Relaxed structures: Pm-3m Ca3PN(110) on F-43m InP(110)

3 cells of Ca3PN(110) on 4 of InP(110), with [1-11] along [1-10]; the film is strained by +2.3% and +2.3% in the plane and −1.0% along its normal. The learned potential PET-MAD placed the film on the substrate, for up to three pairs of terminations. DFT then relaxed up to 6 Å on each side of the interface, with the rest of the substrate held and the rest of the film rigid, and the same atoms of each slab alone.

The interface (63 Ca, 44 In, 21 N and 65 P atoms), relaxed in r2SCAN+rVV10:
193
Lattice="8.3241 0 0 0 11.772 0 0 0 60.48" pbc="T T F"
P 2.079 4.235 7.838
P 6.241 4.235 7.838
P 2.079 10.121 7.838
P 6.241 10.121 7.838
In 4.16 5.468 8.499
In 8.322 5.468 8.499
In 4.16 11.354 8.499
In 8.322 11.354 8.499
In 2.084 2.93 10.058
In 6.246 2.93 10.058
In 2.084 8.816 10.058
In 6.246 8.816 10.058
P 0.002 1.466 10.158
P 4.164 1.466 10.158
P 0.002 7.352 10.158
P 4.164 7.352 10.158
P 2.082 4.383 12.192
P 6.244 4.383 12.192
P 2.082 10.269 12.192
P 6.244 10.269 12.192
In 0.002 5.865 12.252
In 4.164 5.865 12.252
In 0.002 11.752 12.252
In 4.164 11.752 12.252
P 0 1.472 14.298
P 4.162 1.472 14.298
In 2.081 2.943 14.298
In 6.243 2.943 14.298
P 0 7.358 14.298
P 4.162 7.358 14.298
In 2.081 8.829 14.298
In 6.243 8.829 14.298
In 0 0 16.379
In 4.162 0 16.379
P 2.081 4.415 16.379
P 6.243 4.415 16.379
In 0 5.886 16.379
In 4.162 5.886 16.379
P 2.081 10.3 16.379
P 6.243 10.3 16.379
P 0 1.472 18.46
P 4.162 1.472 18.46
In 2.081 2.943 18.46
In 6.243 2.943 18.46
P 0 7.358 18.46
P 4.162 7.358 18.46
In 2.081 8.829 18.46
In 6.243 8.829 18.46
In 0 0 20.541
In 4.162 0 20.541
P 2.081 4.415 20.541
P 6.243 4.415 20.541
In 0 5.886 20.541
In 4.162 5.886 20.541
P 2.081 10.3 20.541
P 6.243 10.3 20.541
P 0 1.472 22.622
P 4.162 1.472 22.622
In 2.081 2.943 22.622
In 6.243 2.943 22.622
P 0 7.358 22.622
P 4.162 7.358 22.622
In 2.081 8.829 22.622
In 6.243 8.829 22.622
In 4.134 0.013 24.673
In 8.284 0.002 24.704
P 2.125 4.449 24.666
P 6.277 4.409 24.706
In 0.024 5.885 24.737
P 2.058 10.301 24.69
P 6.207 10.288 24.707
In 4.219 5.912 24.778
In 2.18 8.655 26.632
P 4.141 1.582 26.721
In 6.276 8.709 26.716
P 8.298 1.544 26.765
In 2.021 3.077 26.799
In 6.205 3.086 26.896
P 0.039 7.301 26.877
P 4.214 7.198 27.016
In 4.456 11.377 28.185
In 0.298 11.496 28.488
P 2.38 10.046 28.743
P 6.51 10.175 28.845
P 1.838 4.287 28.974
P 6.113 4.438 29.027
In 8.211 5.936 29.121
In 3.824 5.695 29.388
Ca 8.194 2.856 30.454
Ca 5.641 7.988 30.57
Ca 2.503 11.656 30.98
Ca 2.071 8.391 31.348
N 3.913 6.54 31.39
Ca 7.198 11.572 31.596
P 7.963 6.507 31.708
Ca 5.342 4.087 31.884
N 6.655 2.116 31.972
N 0.867 10.369 31.969
P 2.324 2.334 32.296
P 4.728 10.116 32.315
Ca 2.008 5.109 33.054
Ca 4.873 1.192 33.341
Ca 7.813 9.003 33.442
Ca 4.645 7.359 33.59
Ca 8.024 2.565 33.729
Ca 2.039 11.012 33.849
N 0.887 4.239 35.078
Ca 7.683 6.073 35.069
N 6.38 8.12 35.095
N 3.665 0.368 35.236
Ca 2.535 2.478 35.238
P 5.077 4.292 35.198
Ca 5.118 10.202 35.233
P 2.202 8.209 35.262
P 7.775 0.169 35.407
Ca 5.064 1.323 36.811
Ca 7.839 3.285 36.811
Ca 2.289 5.247 36.811
Ca 5.064 7.209 36.811
Ca 7.839 9.171 36.811
Ca 2.289 11.133 36.811
Ca 7.839 0.342 38.455
P 2.289 2.304 38.455
N 6.451 2.304 38.455
Ca 5.064 4.266 38.455
N 3.677 6.228 38.455
P 7.839 6.228 38.455
Ca 2.289 8.19 38.455
N 0.902 10.152 38.455
P 5.064 10.152 38.455
Ca 5.064 1.323 40.099
Ca 7.839 3.285 40.099
Ca 2.289 5.247 40.099
Ca 5.064 7.209 40.099
Ca 7.839 9.171 40.099
Ca 2.289 11.133 40.099
N 3.677 0.342 41.742
P 7.839 0.342 41.742
Ca 2.289 2.304 41.742
N 0.902 4.266 41.742
P 5.064 4.266 41.742
Ca 7.839 6.228 41.742
P 2.289 8.19 41.742
N 6.451 8.19 41.742
Ca 5.064 10.152 41.742
Ca 5.064 1.323 43.386
Ca 7.839 3.285 43.386
Ca 2.289 5.247 43.386
Ca 5.064 7.209 43.386
Ca 7.839 9.171 43.386
Ca 2.289 11.133 43.386
Ca 7.839 0.342 45.029
P 2.289 2.304 45.029
N 6.451 2.304 45.029
Ca 5.064 4.266 45.029
N 3.677 6.228 45.029
P 7.839 6.228 45.029
Ca 2.289 8.19 45.029
N 0.902 10.152 45.029
P 5.064 10.152 45.029
Ca 5.064 1.323 46.673
Ca 7.839 3.285 46.673
Ca 2.289 5.247 46.673
Ca 5.064 7.209 46.673
Ca 7.839 9.171 46.673
Ca 2.289 11.133 46.673
P 7.785 0.305 48.204
P 5.011 4.229 48.204
P 2.236 8.153 48.204
N 3.644 0.319 48.326
Ca 2.323 2.328 48.301
N 0.87 4.242 48.326
Ca 7.873 6.252 48.301
N 6.419 8.166 48.326
Ca 5.098 10.175 48.301
Ca 7.533 3.073 49.617
Ca 4.758 6.997 49.617
Ca 1.984 10.921 49.617
Ca 4.722 1.086 50.318
Ca 1.948 5.01 50.318
Ca 7.497 8.934 50.318
Ca 7.692 0.24 51.434
P 2.028 2.122 51.381
Ca 4.917 4.164 51.434
P 7.578 6.046 51.381
Ca 2.143 8.088 51.434
P 4.803 9.97 51.381
N 6.486 2.332 51.538
N 3.711 6.256 51.538
N 0.936 10.18 51.538
Ca 8.042 3.429 52.689
Ca 5.267 7.354 52.689
Ca 2.493 11.277 52.689

The strained slab of Pm-3m Ca3PN(110) alone (63 Ca, 21 N and 21 P atoms), relaxed in r2SCAN+rVV10:
105
Lattice="8.3241 0 0 0 11.772 0 0 0 35.84" pbc="T T F"
Ca 8.113 3.479 6.963
Ca 5.338 7.414 6.966
Ca 2.559 11.327 6.962
N 6.539 2.37 8.091
N 3.765 6.299 8.088
N 0.987 10.213 8.085
Ca 7.732 0.267 8.204
Ca 4.984 4.218 8.224
P 7.637 6.089 8.238
Ca 2.161 8.105 8.184
P 2.067 2.151 8.252
P 4.85 10.01 8.252
Ca 4.756 1.121 9.339
Ca 1.993 5.032 9.35
Ca 7.539 8.962 9.354
Ca 7.571 3.072 10.028
Ca 4.761 7.046 10.027
Ca 2.019 10.927 10.021
N 3.664 0.336 11.314
N 0.888 4.256 11.313
Ca 7.881 6.262 11.342
N 6.433 8.186 11.314
P 7.803 0.313 11.415
Ca 2.344 2.342 11.353
P 5.028 4.249 11.409
P 2.238 8.164 11.41
Ca 5.13 10.207 11.354
Ca 5.09 1.344 12.989
Ca 7.865 3.306 12.989
Ca 2.315 5.268 12.989
Ca 5.09 7.23 12.989
Ca 7.865 9.192 12.989
Ca 2.315 11.154 12.989
Ca 7.865 0.363 14.632
P 2.315 2.325 14.632
N 6.477 2.325 14.632
Ca 5.09 4.287 14.632
N 3.703 6.249 14.632
P 7.865 6.249 14.632
Ca 2.315 8.211 14.632
N 0.928 10.173 14.632
P 5.09 10.173 14.632
Ca 5.09 1.344 16.276
Ca 7.865 3.306 16.276
Ca 2.315 5.268 16.276
Ca 5.09 7.23 16.276
Ca 7.865 9.192 16.276
Ca 2.315 11.154 16.276
N 3.703 0.363 17.919
P 7.865 0.363 17.919
Ca 2.315 2.325 17.919
N 0.928 4.287 17.919
P 5.09 4.287 17.919
Ca 7.865 6.249 17.919
P 2.315 8.211 17.919
N 6.477 8.211 17.919
Ca 5.09 10.173 17.919
Ca 5.09 1.344 19.563
Ca 7.865 3.306 19.563
Ca 2.315 5.268 19.563
Ca 5.09 7.23 19.563
Ca 7.865 9.192 19.563
Ca 2.315 11.154 19.563
Ca 7.865 0.363 21.206
P 2.315 2.325 21.206
N 6.477 2.325 21.206
Ca 5.09 4.287 21.206
N 3.703 6.249 21.206
P 7.865 6.249 21.206
Ca 2.315 8.211 21.206
N 0.928 10.173 21.206
P 5.09 10.173 21.206
Ca 5.09 1.344 22.85
Ca 7.865 3.306 22.85
Ca 2.315 5.268 22.85
Ca 5.09 7.23 22.85
Ca 7.865 9.192 22.85
Ca 2.315 11.154 22.85
P 7.811 0.326 24.381
P 5.037 4.25 24.381
P 2.262 8.174 24.381
N 3.67 0.34 24.504
Ca 2.349 2.349 24.478
N 0.896 4.263 24.504
Ca 7.899 6.272 24.478
N 6.445 8.188 24.504
Ca 5.124 10.197 24.478
Ca 7.559 3.094 25.795
Ca 4.784 7.018 25.795
Ca 2.01 10.942 25.795
Ca 4.748 1.107 26.495
Ca 1.974 5.031 26.495
Ca 7.523 8.955 26.495
Ca 7.718 0.261 27.611
P 2.054 2.143 27.558
Ca 4.943 4.185 27.611
P 7.604 6.067 27.558
Ca 2.169 8.109 27.611
P 4.829 9.991 27.558
N 6.512 2.353 27.715
N 3.737 6.277 27.715
N 0.962 10.201 27.715
Ca 8.068 3.45 28.866
Ca 5.293 7.375 28.866
Ca 2.519 11.299 28.866
